Relaxed crystal structures

La2BiO2 (Cmcm), relaxed in r2SCAN+rVV10:
{"group": "Cmcm", "cell": {"a": 14.156, "b": 5.741, "c": 11.485}, "sites": [["La", "8e", 0.3361, 0, 0], ["La", "8g", 0.1643, 0.0071, 0.25], ["Bi", "4a", 0, 0, 0], ["Bi", "4c", 0, 0.5409, 0.25], ["O", "16h", 0.2497, 0.2444, 0.6248]]}

Sm6Bi2O7 (P-4m2), relaxed in r2SCAN+rVV10:
{"group": "P-4m2", "cell": {"a": 3.919, "c": 19.262}, "sites": [["Sm", "2g", 0, 0.5, 0.0804], ["Sm", "2g", 0, 0.5, 0.7964], ["Sm", "2g", 0, 0.5, 0.5605], ["Bi", "2g", 0, 0.5, 0.3215], ["O", "1a", 0, 0, 0], ["O", "2e", 0, 0, 0.1483], ["O", "2f", 0.5, 0.5, 0.1361], ["O", "1c", 0.5, 0.5, 0.5], ["O", "1d", 0, 0, 0.5]]}

Y6Bi2O7 (P-4m2), relaxed in r2SCAN+rVV10:
{"group": "P-4m2", "cell": {"a": 3.834, "c": 18.781}, "sites": [["Y", "2g", 0, 0.5, 0.0804], ["Y", "2g", 0, 0.5, 0.799], ["Y", "2g", 0, 0.5, 0.5592], ["Bi", "2g", 0, 0.5, 0.3209], ["O", "1a", 0, 0, 0], ["O", "2e", 0, 0, 0.1478], ["O", "2f", 0.5, 0.5, 0.1338], ["O", "1c", 0.5, 0.5, 0.5], ["O", "1d", 0, 0, 0.5]]}

Sm8Bi3O9 (I-4m2), relaxed in r2SCAN+rVV10:
{"group": "I-4m2", "cell": {"a": 3.924, "c": 52.222}, "sites": [["Sm", "4e", 0, 0, 0.4565], ["Sm", "4e", 0, 0, 0.088], ["Sm", "4e", 0, 0, 0.175], ["Sm", "4e", 0, 0, 0.2796], ["Bi", "2a", 0, 0, 0], ["Bi", "4e", 0, 0, 0.3685], ["O", "4f", 0, 0.5, 0.0658], ["O", "4f", 0, 0.5, 0.9343], ["O", "4f", 0, 0.5, 0.1953], ["O", "4f", 0, 0.5, 0.8001], ["O", "2c", 0, 0.5, 0.25]]}

Nd14Bi6O15 (P-4m2), relaxed in r2SCAN+rVV10:
{"group": "P-4m2", "cell": {"a": 3.985, "c": 47.329}, "sites": [["Nd", "2g", 0, 0.5, 0.0331], ["Nd", "2g", 0, 0.5, 0.9158], ["Nd", "2g", 0, 0.5, 0.8192], ["Nd", "2g", 0, 0.5, 0.231], ["Nd", "2g", 0, 0.5, 0.3278], ["Nd", "2g", 0, 0.5, 0.622], ["Nd", "2g", 0, 0.5, 0.5251], ["Bi", "2g", 0, 0.5, 0.1325], ["Bi", "2g", 0, 0.5, 0.7206], ["Bi", "2g", 0, 0.5, 0.4265], ["O", "1a", 0, 0, 0], ["O", "2e", 0, 0, 0.0612], ["O", "2f", 0.5, 0.5, 0.0562], ["O", "2e", 0, 0, 0.2059], ["O", "2f", 0.5, 0.5, 0.2059], ["O", "2e", 0, 0, 0.3529], ["O", "2f", 0.5, 0.5, 0.3529], ["O", "1c", 0.5, 0.5, 0.5], ["O", "1d", 0, 0, 0.5]]}

Nd14Bi6O15 (Immm), relaxed in r2SCAN+rVV10:
{"group": "Immm", "cell": {"a": 4.051, "b": 13.525, "c": 27.496}, "sites": [["Nd", "4g", 0, 0.3252, 0], ["Nd", "8l", 0, 0.3194, 0.1391], ["Nd", "8l", 0, 0.3397, 0.2849], ["Nd", "8l", 0, 0.36, 0.4329], ["Bi", "4i", 0, 0, 0.1479], ["Bi", "4i", 0, 0, 0.3016], ["Bi", "4i", 0, 0, 0.4266], ["O", "2b", 0, 0.5, 0.5], ["O", "4h", 0, 0.2574, 0.5], ["O", "8l", 0, 0.2259, 0.0675], ["O", "8l", 0, 0.2454, 0.2142], ["O", "8l", 0, 0.263, 0.3599]]}

Nd14Bi6O15 (Amm2), relaxed in r2SCAN+rVV10:
{"group": "Amm2", "cell": {"a": 3.97, "b": 4.036, "c": 95.411}, "sites": [["Nd", "2a", 0, 0, 0.5164], ["Nd", "2a", 0, 0, 0.6127], ["Nd", "2a", 0, 0, 0.6606], ["Nd", "2a", 0, 0, 0.758], ["Nd", "2a", 0, 0, 0.8059], ["Nd", "2a", 0, 0, 0.9033], ["Nd", "2a", 0, 0, 0.9524], ["Nd", "2b", 0.5, 0, 0.041], ["Nd", "2b", 0.5, 0, 0.0879], ["Nd", "2b", 0.5, 0, 0.1853], ["Nd", "2b", 0.5, 0, 0.2332], ["Nd", "2b", 0.5, 0, 0.3307], ["Nd", "2b", 0.5, 0, 0.3786], ["Nd", "2b", 0.5, 0, 0.4776], ["Bi", "2a", 0, 0, 0.5642], ["Bi", "2a", 0, 0, 0.7093], ["Bi", "2a", 0, 0, 0.8546], ["Bi", "2b", 0.5, 0, 0.1366], ["Bi", "2b", 0.5, 0, 0.282], ["Bi", "2b", 0.5, 0, 0.4276], ["O", "2a", 0, 0, 0.028], ["O", "2a", 0, 0, 0.1005], ["O", "2a", 0, 0, 0.1728], ["O", "2a", 0, 0, 0.2458], ["O", "2a", 0, 0, 0.3181], ["O", "2a", 0, 0, 0.3911], ["O", "2a", 0, 0, 0.4631], ["O", "2a", 0, 0, 0.4931], ["O", "2b", 0.5, 0, 0.5283], ["O", "2b", 0.5, 0, 0.6002], ["O", "2b", 0.5, 0, 0.6731], ["O", "2b", 0.5, 0, 0.7455], ["O", "2b", 0.5, 0, 0.8184], ["O", "2b", 0.5, 0, 0.8908], ["O", "2b", 0.5, 0, 0.9659]]}
